Relaxed structures from a DFT study of interstitial O near the interface of amorphous Al2O3 on bixbyite In2O3(001)

They can include metastable forms and reference structures, such as a clean host or a free molecule. Learned potentials proposed many of the starting structures, and made any amorphous part.

A periodic cell (Al44In48O139, charge +1, net moment 1 μB), relaxed in r2SCAN:
231
Lattice="10.1571 0 0 0 10.1571 0 0 0 26.5713" pbc="T T T"
O 6.562 4.077 0.032
O 9.593 3.133 0.054
O 1.933 4.485 0.173
O 3.902 9.409 0.303
In 2.728 7.666 0.866
In 0.35 9.576 0.873
In 0.104 4.943 1.041
In 7.791 2.781 1.112
In 7.593 7.734 1.115
In 5.277 0.542 1.232
In 2.719 2.803 1.192
In 5.303 5.414 1.171
O 9.286 1.075 1.677
O 1.187 6.427 2.108
O 6.304 9.079 2.14
O 4.235 4.006 2.205
O 4.01 6.759 2.311
O 1.778 9.068 2.349
O 0.241 1.378 2.387
O 9.083 8.737 2.437
O 3.661 1.337 2.517
O 8.764 4.096 2.518
O 6.774 6.315 2.48
O 6.536 1.727 2.611
O 1.421 3.711 2.678
In 2.692 5.277 3.326
In 7.757 0.084 3.379
In 0.487 7.767 3.624
In 5.494 7.74 3.659
In 4.914 2.68 3.76
In 2.643 0.163 3.944
In 10.078 2.92 3.897
In 7.764 5.257 4.05
O 3.989 8.731 4.731
O 8.766 1.328 4.762
O 6.442 3.688 4.811
O 9.093 6.847 4.776
O 1.385 1.757 4.886
O 3.671 4.156 4.904
O 1.722 6.383 4.872
O 6.759 9.186 4.876
O 6.31 6.452 5.222
O 1.242 9.15 5.16
O 4.099 1.338 5.252
O 9.154 4.125 5.35
In 0.158 0.518 6.213
In 7.739 2.702 6.23
In 2.669 7.809 6.21
In 7.744 7.792 6.226
In 5.201 9.976 6.22
In 2.722 2.716 6.265
In 5.217 4.92 6.251
In 0.16 5.659 6.26
O 6.322 1.377 7.173
O 1.273 4.084 7.195
O 4.092 6.465 7.191
O 9.18 9.148 7.158
O 3.626 9.229 7.538
O 1.712 1.3 7.594
O 9.111 1.753 7.596
O 6.792 4.15 7.557
O 8.723 6.401 7.561
O 6.4 8.77 7.625
O 4.03 3.689 7.684
O 1.337 6.869 7.651
In 7.748 0.188 8.403
In 2.679 5.274 8.445
In 0.494 2.731 8.759
In 5.573 2.73 8.797
In 4.856 7.816 8.763
In 9.944 7.824 8.78
In 2.67 0.191 9.121
In 7.765 5.273 9.102
O 6.416 6.852 9.838
O 6.796 1.31 9.933
O 4.011 1.76 9.931
O 9.113 3.688 9.86
O 1.326 8.787 9.895
O 8.719 9.243 9.934
O 1.708 4.154 9.981
O 3.632 6.41 9.966
O 6.369 4.093 10.312
O 9.193 6.46 10.331
O 4.085 9.178 10.314
O 1.241 1.396 10.357
In 5.19 0.559 11.33
In 7.793 2.74 11.285
In 0.141 4.908 11.31
In 5.252 5.638 11.293
In 2.679 7.849 11.31
In 7.724 7.818 11.29
In 0.117 10.028 11.318
In 2.672 2.709 11.353
O 4.132 4.067 12.171
O 6.28 9.162 12.227
O 1.236 6.459 12.339
O 9.18 1.403 12.381
O 6.419 1.845 12.618
O 8.762 4.149 12.65
O 6.806 6.391 12.615
O 9.094 8.792 12.647
O 4.028 6.907 12.688
O 1.68 9.223 12.663
O 3.618 1.34 12.846
O 1.363 3.681 12.766
In 7.669 0.164 13.428
In 2.734 5.303 13.396
In 4.93 2.784 13.84
In 0.404 7.764 13.808
In 9.993 2.763 13.936
In 5.507 7.776 13.938
In 7.884 5.34 14.169
In 2.549 0.107 14.283
O 3.889 4.335 14.828
O 8.932 7.006 14.896
O 6.973 8.991 14.874
O 4.15 9.091 15.004
O 1.067 1.456 15.104
O 6.73 3.603 15.064
O 8.683 1.149 15.196
O 5.805 1.291 15.172
O 2.115 6.318 15.242
O 6.12 6.185 15.267
O 9.364 4.192 15.373
O 1.107 8.945 15.439
Al 7.261 2.035 15.779
Al 7.99 8.102 15.935
Al 4.769 0.21 16.062
Al 10.133 0.204 16.1
Al 6.001 4.747 16.231
O 3.345 1.225 16.302
Al 3.093 4.985 16.296
O 1.643 3.925 16.453
Al 1.717 7.364 16.658
Al 1.905 2.134 16.763
Al 0.085 4.806 16.761
O 9.122 9.082 16.917
O 4.636 4.098 17.154
O 0.18 6.535 17.248
O 7.035 7.641 17.341
O 7.459 4.888 17.365
O 0.606 1.113 17.545
O 7.332 2.1 17.545
O 5.637 9.99 17.516
O 3.036 6.256 17.59
O 1.437 8.577 17.989
Al 9.839 8.121 18.329
Al 8.015 3.512 18.41
O 9.787 3.982 18.377
Al 7.452 6.317 18.374
O 2.416 2.807 18.526
Al 5.861 8.434 18.462
Al 4.142 3.216 18.589
Al 6.537 0.866 18.696
O 4.184 8.216 18.948
O 5.936 6.489 19.226
Al 0.725 0.696 19.276
Al 3.799 6.407 19.289
Al 2.575 8.749 19.298
O 5.008 1.823 19.384
O 8.761 6.955 19.417
Al 1.085 3.575 19.471
O 6.824 9.419 19.56
O 9.727 9.501 19.624
O 6.901 3.915 19.698
O 4.193 4.57 19.705
O 2.423 0.273 19.778
O 7.705 1.446 20.027
O 2.186 7.242 20.111
O 0.264 2.161 20.199
O 1.809 4.701 20.636
Al 5.888 5.265 20.591
Al 8.209 9.846 20.651
Al 3.928 0.993 20.762
Al 6.478 2.55 20.898
O 4.373 6.33 21.191
Al 8.485 6.806 21.222
Al 1.538 6.296 21.433
O 3.083 2.408 21.528
Al 3.608 4.202 21.488
Al 9.285 2.262 21.612
O 5.548 1.183 21.725
O 7.24 5.699 21.692
O 5.425 3.909 21.774
O 7.839 8.384 21.789
O 3.725 9.462 21.764
O 9.982 6.148 21.936
O 9.127 0.528 22.035
O 7.766 2.969 22.073
Al 3.991 7.706 22.199
O 0.195 3.368 22.559
O 2.352 7.27 22.742
O 1.458 0.91 22.937
Al 1.874 2.776 22.902
Al 6.894 4.211 23.053
O 2.791 4.436 23.077
Al 2.911 10.122 23.176
Al 9.916 4.947 23.341
Al 6.916 8.267 23.344
Al 10.132 0.025 23.388
Al 5.713 1.144 23.468
O 5.194 7.727 23.516
O 0.091 8.508 23.909
O 6.874 9.983 24.011
O 4.084 0.885 24.108
O 8.399 4.641 24.128
O 6.155 2.688 24.152
O 6.067 5.338 24.153
O 7.918 7.289 24.392
O 0.846 5.816 24.477
Al 1.739 7.612 24.453
O 2.494 9.265 24.609
O 1.662 2.982 24.681
O 9.477 0.982 24.794
Al 4.836 6.367 24.878
Al 2.386 4.737 24.993
Al 7.45 5.709 25.264
Al 9.424 7.654 25.313
Al 7.918 0.298 25.392
O 3.138 6.776 25.353
Al 0.448 2.145 25.612
Al 5.294 3.245 25.568
O 4.168 4.596 25.55
Al 3.231 0.405 25.714
O 0.886 7.905 26.239
O 6.026 6.751 26.267
O 8.62 9.047 26.257
O 4.25 1.965 26.423
O 1.598 1.033 26.505
O 8.777 6.273 26.523
O 6.987 1.145 26.563

A periodic cell (Al44In48O139, charge +1, net moment 1 μB), relaxed in r2SCAN:
231
Lattice="10.1571 0 0 0 10.1571 0 0 0 26.5713" pbc="T T T"
O 9.658 3.208 0.009
O 6.659 4.133 0.015
O 2.112 4.506 0.15
O 3.915 9.336 0.292
In 2.685 7.667 0.928
In 0.197 4.938 1.012
In 0.323 9.656 0.991
In 7.874 2.806 1.139
In 2.716 2.752 1.209
In 5.31 5.407 1.17
In 7.643 7.721 1.17
In 5.247 0.503 1.285
O 8.958 1.024 1.667
O 1.226 6.411 2.093
O 6.33 9.073 2.133
O 4.272 3.969 2.181
O 0.13 1.27 2.306
O 4.029 6.741 2.314
O 1.813 9.043 2.393
O 3.643 1.304 2.541
O 8.823 4.127 2.504
O 6.782 6.289 2.484
O 9.126 8.645 2.457
O 6.495 1.732 2.585
O 1.453 3.708 2.644
In 7.81 0.097 3.348
In 2.726 5.247 3.327
In 0.516 7.735 3.647
In 5.525 7.727 3.667
In 4.936 2.663 3.765
In 10.104 2.815 3.8
In 2.65 0.14 3.981
In 7.806 5.231 4.052
O 4.018 8.711 4.741
O 8.777 1.306 4.789
O 6.473 3.676 4.81
O 9.123 6.814 4.792
O 1.409 1.738 4.883
O 3.701 4.136 4.899
O 1.755 6.357 4.867
O 6.798 9.175 4.852
O 6.342 6.436 5.223
O 1.26 9.121 5.192
O 4.123 1.324 5.263
O 9.219 4.069 5.302
In 0.172 0.509 6.216
In 7.783 2.692 6.221
In 5.249 4.905 6.248
In 0.181 5.615 6.249
In 2.693 7.787 6.218
In 7.774 7.781 6.217
In 5.238 9.962 6.212
In 2.74 2.701 6.264
O 6.351 1.366 7.171
O 1.3 4.064 7.205
O 4.119 6.447 7.192
O 9.199 9.134 7.163
O 3.653 9.217 7.539
O 1.732 1.287 7.595
O 9.134 1.74 7.612
O 6.823 4.133 7.554
O 8.748 6.378 7.558
O 1.357 6.841 7.647
O 6.426 8.755 7.618
O 4.055 3.677 7.68
In 7.768 0.177 8.401
In 2.703 5.258 8.445
In 0.513 2.718 8.763
In 5.596 2.715 8.787
In 4.877 7.808 8.758
In 9.963 7.806 8.771
In 2.691 0.18 9.116
In 7.783 5.263 9.098
O 6.431 6.843 9.836
O 6.813 1.299 9.936
O 4.027 1.756 9.932
O 9.13 3.679 9.865
O 1.34 8.778 9.89
O 8.736 9.231 9.933
O 1.725 4.146 9.987
O 3.648 6.403 9.967
O 6.381 4.085 10.309
O 9.206 6.453 10.331
O 4.1 9.171 10.316
O 1.259 1.385 10.36
In 5.203 0.555 11.326
In 7.804 2.735 11.283
In 0.153 4.901 11.308
In 5.265 5.632 11.289
In 2.689 7.843 11.304
In 7.737 7.812 11.284
In 0.127 10.019 11.311
In 2.683 2.704 11.352
O 4.141 4.066 12.176
O 6.29 9.157 12.226
O 1.244 6.456 12.338
O 9.192 1.398 12.381
O 6.428 1.841 12.621
O 6.812 6.39 12.613
O 9.101 8.788 12.647
O 8.77 4.147 12.651
O 4.034 6.906 12.687
O 1.686 9.216 12.663
O 1.375 3.679 12.772
O 3.623 1.341 12.85
In 7.681 0.162 13.422
In 2.741 5.305 13.392
In 4.933 2.788 13.834
In 0.407 7.759 13.805
In 9.994 2.766 13.933
In 5.508 7.788 13.93
In 7.886 5.343 14.165
In 2.543 0.109 14.278
O 3.907 4.362 14.836
O 8.931 7.01 14.898
O 6.97 9.003 14.873
O 4.145 9.101 15.006
O 1.063 1.457 15.105
O 6.722 3.614 15.056
O 8.677 1.157 15.198
O 5.793 1.305 15.181
O 2.098 6.324 15.24
O 6.127 6.207 15.266
O 9.355 4.191 15.376
O 1.099 8.947 15.442
Al 7.254 2.046 15.775
Al 7.977 8.102 15.933
Al 4.757 0.223 16.064
Al 10.122 0.209 16.1
Al 5.975 4.759 16.211
O 3.335 1.236 16.317
Al 3.08 5.001 16.294
O 1.635 3.934 16.452
Al 1.698 7.38 16.652
Al 1.891 2.141 16.761
Al 0.075 4.814 16.759
O 9.109 9.086 16.916
O 4.622 4.119 17.159
O 0.166 6.542 17.253
O 7.022 7.658 17.347
O 7.435 4.899 17.357
O 0.586 1.127 17.546
O 7.316 2.115 17.543
O 5.62 10.002 17.521
O 3.021 6.274 17.588
O 1.416 8.586 17.99
Al 9.82 8.127 18.328
Al 7.993 3.531 18.405
O 9.768 3.993 18.375
Al 7.426 6.324 18.37
O 2.394 2.821 18.532
Al 5.844 8.449 18.468
Al 4.12 3.234 18.584
Al 6.52 0.882 18.693
O 4.165 8.235 18.958
O 5.913 6.506 19.226
Al 0.703 0.715 19.275
Al 3.779 6.424 19.284
Al 2.55 8.762 19.297
O 4.991 1.847 19.381
O 8.735 6.954 19.424
Al 1.06 3.587 19.471
O 6.808 9.438 19.566
O 9.711 9.515 19.621
O 6.887 3.95 19.702
O 4.165 4.587 19.707
O 2.401 0.288 19.77
O 7.689 1.469 20.023
O 2.163 7.252 20.115
O 0.243 2.177 20.211
O 1.779 4.707 20.646
Al 5.857 5.289 20.594
Al 8.202 9.869 20.643
Al 3.9 1.007 20.752
Al 6.458 2.571 20.886
O 4.355 6.352 21.191
Al 8.45 6.805 21.226
Al 1.496 6.303 21.432
O 3.053 2.412 21.53
Al 3.576 4.207 21.479
Al 9.257 2.288 21.622
O 5.525 1.194 21.706
O 7.171 5.743 21.738
O 5.393 3.923 21.77
O 7.853 8.405 21.781
O 3.689 9.481 21.752
O 9.94 6.144 21.949
O 9.105 0.552 22.04
O 7.739 3.01 22.062
Al 3.947 7.732 22.171
O 0.163 3.376 22.597
O 2.316 7.276 22.734
Al 1.854 2.781 22.912
O 1.439 0.91 22.971
Al 6.811 4.213 23.068
O 2.79 4.44 23.073
Al 2.894 10.123 23.183
Al 6.954 8.326 23.33
Al 10.096 0.046 23.406
Al 5.697 1.149 23.442
Al 9.859 4.955 23.372
O 5.205 7.824 23.472
O 0.05 8.526 23.931
O 6.885 10.022 24.002
O 4.085 0.864 24.117
O 6.148 2.699 24.109
O 8.299 4.684 24.12
O 5.893 5.334 24.231
O 7.853 7.296 24.418
O 0.836 5.795 24.484
Al 1.704 7.582 24.462
O 2.53 9.203 24.592
O 1.686 2.986 24.684
O 9.452 1.023 24.803
Al 2.442 4.739 24.933
Al 4.895 6.661 24.853
Al 7.405 5.686 25.344
O 3.169 6.655 25.272
Al 7.88 0.379 25.414
Al 9.37 7.721 25.353
Al 0.473 2.145 25.611
O 4.261 4.36 25.565
Al 3.23 0.351 25.724
Al 5.488 2.987 25.704
O 6.006 6.797 26.29
O 0.876 7.947 26.256
O 8.556 9.114 26.28
O 6.823 1.367 26.401
O 1.608 1.004 26.478
O 4.231 1.873 26.47
O 8.777 6.301 26.522

A periodic cell (Al44In48O139, charge -1, net moment 1 μB), relaxed in r2SCAN:
231
Lattice="10.1571 0 0 0 10.1571 0 0 0 26.5713" pbc="T T T"
O 6.592 4.058 0.102
O 1.979 4.619 0.212
O 3.589 9.369 0.569
In 2.51 7.487 0.939
In 0.077 4.942 1.027
In 7.919 2.706 1.149
In 7.571 7.753 1.129
In 0.234 9.817 1.073
In 5.356 0.615 1.248
In 2.724 2.816 1.168
In 5.318 5.396 1.205
O 9.336 1.23 2.099
O 6.286 9.103 2.136
O 4.218 3.988 2.22
O 1.113 6.382 2.18
O 3.962 6.72 2.309
O 9.059 8.646 2.447
O 1.71 9.096 2.399
O 3.691 1.312 2.505
O 8.77 4.149 2.479
O 6.761 6.325 2.499
O 6.547 1.754 2.638
O 1.39 3.604 2.627
In 7.841 0.108 3.339
In 2.648 5.198 3.342
In 9.999 2.674 3.682
In 5.495 7.742 3.651
In 0.457 7.761 3.674
In 4.924 2.66 3.765
In 2.67 0.135 3.95
In 7.785 5.228 4.047
O 3.996 8.711 4.743
O 1.367 1.696 4.817
O 6.445 3.679 4.826
O 9.091 6.808 4.808
O 6.785 9.183 4.849
O 8.755 1.268 4.871
O 3.661 4.123 4.91
O 1.724 6.346 4.883
O 9.215 4.031 5.248
O 6.311 6.438 5.225
O 1.25 9.111 5.203
O 4.097 1.322 5.261
In 0.161 0.496 6.224
In 2.692 2.693 6.231
In 7.782 2.7 6.228
In 5.224 4.902 6.243
In 0.153 5.582 6.231
In 2.671 7.778 6.216
In 7.746 7.78 6.214
In 5.23 9.965 6.202
O 6.335 1.369 7.181
O 1.273 4.049 7.211
O 4.103 6.445 7.203
O 9.183 9.124 7.18
O 3.642 9.214 7.542
O 1.717 1.286 7.585
O 9.118 1.738 7.646
O 6.805 4.133 7.563
O 8.733 6.367 7.559
O 6.412 8.757 7.628
O 4.026 3.667 7.676
O 1.34 6.823 7.655
In 7.754 0.177 8.402
In 2.688 5.252 8.44
In 0.498 2.716 8.766
In 5.578 2.717 8.778
In 4.863 7.806 8.753
In 9.954 7.799 8.762
In 2.685 0.182 9.107
In 7.77 5.264 9.097
O 6.42 6.848 9.848
O 4.018 1.758 9.944
O 9.123 3.689 9.881
O 1.33 8.779 9.896
O 8.724 9.236 9.947
O 6.801 1.3 9.95
O 1.716 4.15 10
O 3.637 6.398 9.979
O 6.369 4.086 10.32
O 9.195 6.46 10.344
O 4.094 9.173 10.324
O 1.256 1.388 10.364
In 5.2 0.558 11.323
In 7.796 2.739 11.282
In 0.147 4.911 11.309
In 5.257 5.638 11.288
In 2.682 7.846 11.301
In 7.73 7.818 11.283
In 0.119 10.023 11.303
In 2.678 2.71 11.352
O 4.138 4.072 12.19
O 6.282 9.163 12.244
O 9.194 1.406 12.393
O 1.237 6.461 12.357
O 6.43 1.847 12.637
O 6.806 6.401 12.629
O 8.766 4.153 12.666
O 4.029 6.917 12.703
O 9.094 8.797 12.659
O 1.681 9.223 12.672
O 1.377 3.685 12.787
O 3.622 1.351 12.868
In 7.683 0.171 13.423
In 2.74 5.312 13.399
In 4.934 2.802 13.836
In 0.406 7.777 13.809
In 9.995 2.776 13.936
In 5.51 7.8 13.935
In 7.891 5.359 14.169
In 2.546 0.118 14.277
O 3.906 4.369 14.846
O 8.936 7.024 14.917
O 6.973 9.02 14.886
O 4.146 9.114 15.025
O 1.073 1.474 15.122
O 6.734 3.63 15.073
O 8.684 1.171 15.212
O 5.793 1.325 15.197
O 6.128 6.222 15.284
O 2.119 6.341 15.258
O 9.367 4.209 15.387
O 1.106 8.962 15.453
Al 7.259 2.059 15.781
Al 7.988 8.125 15.942
Al 4.76 0.239 16.078
Al 10.134 0.231 16.11
Al 5.995 4.776 16.23
O 3.343 1.251 16.346
Al 3.094 5.021 16.303
O 1.647 3.954 16.461
Al 1.713 7.4 16.663
Al 1.901 2.162 16.775
Al 0.088 4.836 16.765
O 9.122 9.108 16.927
O 4.637 4.136 17.169
O 0.183 6.563 17.261
O 7.457 4.921 17.371
O 7.042 7.676 17.356
O 7.327 2.132 17.547
O 5.638 10.014 17.525
O 0.596 1.148 17.56
O 3.033 6.29 17.603
O 1.434 8.61 18
Al 9.838 8.157 18.341
Al 8.011 3.542 18.412
O 9.784 4.015 18.382
Al 7.455 6.348 18.384
O 2.406 2.848 18.539
Al 5.861 8.462 18.477
Al 4.133 3.254 18.598
Al 6.524 0.902 18.703
O 4.178 8.256 18.954
O 5.937 6.533 19.23
Al 0.716 0.743 19.293
Al 3.784 6.448 19.304
Al 2.57 8.792 19.31
O 4.992 1.854 19.374
O 8.764 6.996 19.426
Al 1.08 3.622 19.484
O 6.816 9.457 19.573
O 9.721 9.544 19.632
O 6.898 3.958 19.697
O 4.192 4.613 19.712
O 2.413 0.316 19.786
O 7.693 1.488 20.018
O 2.178 7.285 20.12
O 0.258 2.21 20.215
O 1.804 4.755 20.631
Al 5.891 5.317 20.6
Al 8.203 9.898 20.662
Al 3.933 1.041 20.771
Al 6.499 2.603 20.908
O 4.37 6.385 21.192
Al 8.493 6.858 21.238
O 3.083 2.461 21.518
Al 3.618 4.245 21.491
Al 1.548 6.341 21.459
O 5.558 1.242 21.718
Al 9.318 2.32 21.656
O 7.248 5.749 21.68
O 5.436 3.958 21.775
O 7.844 8.437 21.798
O 3.727 9.515 21.761
O 9.989 6.197 21.948
O 9.129 0.581 22.036
O 7.789 3.028 22.072
Al 3.995 7.757 22.221
O 0.224 3.424 22.588
O 2.349 7.34 22.748
O 1.448 0.966 22.933
Al 1.911 2.833 22.936
Al 6.903 4.26 23.078
O 2.808 4.498 23.066
Al 2.901 0.022 23.172
Al 10.132 0.075 23.397
Al 9.939 5.007 23.372
Al 6.914 8.337 23.362
Al 5.696 1.218 23.469
O 5.204 7.781 23.514
O 0.1 8.567 23.921
O 4.034 1.028 24.041
O 6.87 10.061 23.992
O 6.163 2.757 24.145
O 8.409 4.713 24.123
O 6.093 5.419 24.142
O 7.93 7.389 24.415
O 0.879 5.863 24.48
Al 1.738 7.673 24.484
O 2.534 9.314 24.609
O 1.706 3.049 24.706
O 9.485 1.043 24.779
Al 4.854 6.402 24.915
Al 2.425 4.817 25.03
Al 7.47 5.79 25.268
O 3.135 6.785 25.336
Al 7.914 0.37 25.384
Al 9.422 7.778 25.378
Al 0.482 2.184 25.607
Al 5.35 3.255 25.626
O 4.215 4.613 25.555
Al 3.319 0.423 25.707
O 4.763 9.455 26.156
O 6.053 6.74 26.287
O 0.863 8.023 26.265
O 8.602 9.156 26.298
O 4.254 1.978 26.431
O 1.616 1.108 26.538
O 6.982 1.265 26.501
O 9.616 3.2 26.55
O 8.791 6.342 26.511

A periodic cell (Al44In48O139, charge -1, net moment 1 μB), relaxed in r2SCAN:
231
Lattice="10.1571 0 0 0 10.1571 0 0 0 26.5713" pbc="T T T"
O 8.781 6.314 0.001
O 6.613 4.063 0.089
O 2.006 4.647 0.299
O 3.862 9.432 0.279
In 2.645 7.745 0.934
In 0.09 4.941 1.039
In 7.901 2.672 1.112
In 2.702 2.801 1.13
In 0.202 9.815 1.061
In 5.255 0.551 1.208
In 5.261 5.393 1.164
In 7.558 7.733 1.163
O 9.307 1.218 2.113
O 6.263 9.089 2.145
O 4.192 4.001 2.223
O 1.142 6.415 2.182
O 3.963 6.771 2.313
O 1.704 9.151 2.426
O 3.643 1.326 2.514
O 8.751 4.122 2.482
O 6.725 6.296 2.511
O 9.038 8.646 2.492
O 6.489 1.727 2.607
O 1.379 3.583 2.645
In 7.799 0.115 3.32
In 2.621 5.22 3.285
In 4.9 2.664 3.736
In 9.974 2.667 3.668
In 5.48 7.731 3.651
In 0.459 7.759 3.658
In 2.648 0.157 3.969
In 7.771 5.216 4.034
O 1.336 1.704 4.843
O 6.424 3.67 4.827
O 9.084 6.802 4.813
O 3.988 8.718 4.759
O 8.726 1.266 4.875
O 3.639 4.137 4.901
O 1.723 6.344 4.895
O 6.77 9.183 4.858
O 6.302 6.435 5.238
O 1.237 9.112 5.221
O 4.083 1.332 5.27
O 9.197 4.031 5.26
In 0.141 0.501 6.224
In 2.675 2.711 6.22
In 7.766 2.699 6.224
In 5.204 4.897 6.229
In 0.145 5.588 6.222
In 2.66 7.778 6.214
In 7.738 7.78 6.207
In 5.218 9.966 6.199
O 6.323 1.367 7.188
O 1.26 4.058 7.219
O 4.094 6.445 7.21
O 9.169 9.128 7.187
O 1.709 1.294 7.594
O 6.792 4.136 7.566
O 8.725 6.374 7.566
O 6.403 8.758 7.632
O 3.632 9.214 7.552
O 9.107 1.741 7.654
O 4.014 3.67 7.678
O 1.329 6.828 7.663
In 7.743 0.178 8.409
In 2.679 5.259 8.442
In 0.492 2.719 8.771
In 5.571 2.723 8.781
In 4.856 7.809 8.759
In 9.945 7.804 8.769
In 2.679 0.188 9.113
In 7.76 5.27 9.1
O 4.013 1.764 9.946
O 9.117 3.693 9.884
O 6.415 6.857 9.859
O 1.326 8.783 9.903
O 6.794 1.309 9.951
O 1.71 4.154 10
O 3.63 6.408 9.982
O 8.721 9.239 9.952
O 6.364 4.095 10.32
O 9.19 6.461 10.347
O 4.09 9.182 10.33
O 1.252 1.391 10.371
In 5.195 0.568 11.34
In 7.791 2.747 11.292
In 0.142 4.915 11.321
In 5.254 5.647 11.302
In 7.733 7.824 11.304
In 2.683 7.856 11.318
In 0.122 10.023 11.323
In 2.676 2.717 11.362
O 4.133 4.082 12.188
O 6.289 9.175 12.248
O 9.188 1.411 12.392
O 1.235 6.471 12.36
O 6.423 1.86 12.638
O 6.806 6.405 12.638
O 8.759 4.16 12.671
O 4.033 6.921 12.707
O 9.108 8.797 12.669
O 1.693 9.234 12.683
O 1.363 3.691 12.777
O 3.622 1.359 12.865
In 7.684 0.178 13.442
In 2.729 5.32 13.412
In 0.431 7.784 13.849
In 4.931 2.808 13.859
In 9.992 2.783 13.957
In 5.513 7.795 13.961
In 7.893 5.364 14.191
In 2.553 0.134 14.309
O 3.86 4.339 14.84
O 8.941 7.033 14.915
O 6.989 9.01 14.891
O 4.165 9.124 15.018
O 1.074 1.493 15.131
O 6.731 3.639 15.084
O 8.688 1.188 15.208
O 5.806 1.318 15.188
O 6.122 6.207 15.299
O 2.127 6.372 15.261
O 9.373 4.224 15.392
O 1.122 8.992 15.469
Al 7.261 2.068 15.79
Al 8.013 8.136 15.961
Al 4.775 0.238 16.09
Al 10.155 0.252 16.136
O 3.348 1.254 16.32
Al 6.045 4.781 16.288
Al 3.103 5.016 16.315
O 1.645 3.963 16.461
Al 1.73 7.384 16.721
Al 1.92 2.18 16.806
Al 0.083 4.831 16.797
O 9.142 9.128 16.928
O 4.651 4.142 17.171
O 0.182 6.565 17.267
O 7.505 4.915 17.4
O 7.081 7.673 17.374
O 7.317 2.152 17.542
O 5.665 10.008 17.525
O 0.621 1.163 17.586
O 3.038 6.279 17.61
O 1.449 8.607 18.048
O 9.808 4.004 18.415
Al 7.505 6.348 18.415
Al 9.844 8.202 18.373
O 2.426 2.885 18.545
Al 8.037 3.509 18.473
Al 5.886 8.458 18.509
Al 4.155 3.279 18.626
Al 6.519 0.918 18.713
O 4.188 8.254 18.938
O 5.983 6.559 19.246
Al 0.742 0.761 19.339
Al 3.791 6.461 19.328
O 5 1.865 19.364
Al 2.594 8.813 19.379
Al 1.111 3.63 19.536
O 8.802 7.019 19.454
O 6.82 9.486 19.6
O 9.698 9.598 19.613
O 6.921 4.005 19.721
O 4.213 4.638 19.733
O 2.464 0.36 19.774
O 7.704 1.544 19.974
O 2.225 7.263 20.121
O 0.299 2.225 20.281
Al 5.922 5.358 20.632
O 1.832 4.765 20.682
Al 8.213 9.952 20.685
Al 3.993 1.058 20.8
Al 6.562 2.638 20.937
O 4.427 6.413 21.204
Al 8.521 6.896 21.269
Al 3.66 4.253 21.53
Al 1.556 6.368 21.466
O 3.124 2.477 21.554
O 5.616 1.28 21.721
O 7.272 5.792 21.722
O 3.863 9.516 21.738
Al 9.41 2.351 21.777
O 5.481 3.983 21.793
O 7.865 8.464 21.83
O 10.009 6.234 21.986
O 9.102 0.625 22.065
O 7.855 3.074 22.085
O 1.269 9.348 22.055
Al 4.038 7.773 22.239
O 0.28 3.516 22.651
O 2.402 7.276 22.779
Al 1.971 2.913 23.034
Al 2.716 10.097 23.036
Al 6.921 4.259 23.1
O 2.907 4.512 23.137
O 1.427 1.194 23.156
Al 0.069 10.092 23.291
Al 9.939 5.06 23.419
Al 6.931 8.315 23.39
Al 5.65 1.167 23.476
O 5.217 7.754 23.563
O 3.998 0.883 24.016
O 0.037 8.476 24.048
O 6.839 10.025 24.016
O 6.137 2.72 24.141
O 8.413 4.713 24.164
O 6.078 5.373 24.191
O 7.898 7.359 24.484
Al 1.706 7.649 24.493
O 0.88 5.88 24.552
O 2.453 9.288 24.569
O 9.485 0.968 24.765
O 1.724 3.144 24.81
Al 4.852 6.414 24.915
Al 2.436 4.868 25.122
Al 7.454 5.757 25.316
Al 7.923 0.335 25.369
O 3.131 6.788 25.364
Al 0.464 2.154 25.539
Al 9.405 7.748 25.463
Al 3.203 0.403 25.642
Al 5.35 3.258 25.614
O 4.231 4.639 25.661
O 6.031 6.77 26.313
O 4.25 1.973 26.387
O 0.86 8.054 26.384
O 8.567 9.131 26.356
O 1.596 1.094 26.522
O 6.941 1.185 26.508
O 9.63 3.16 26.561
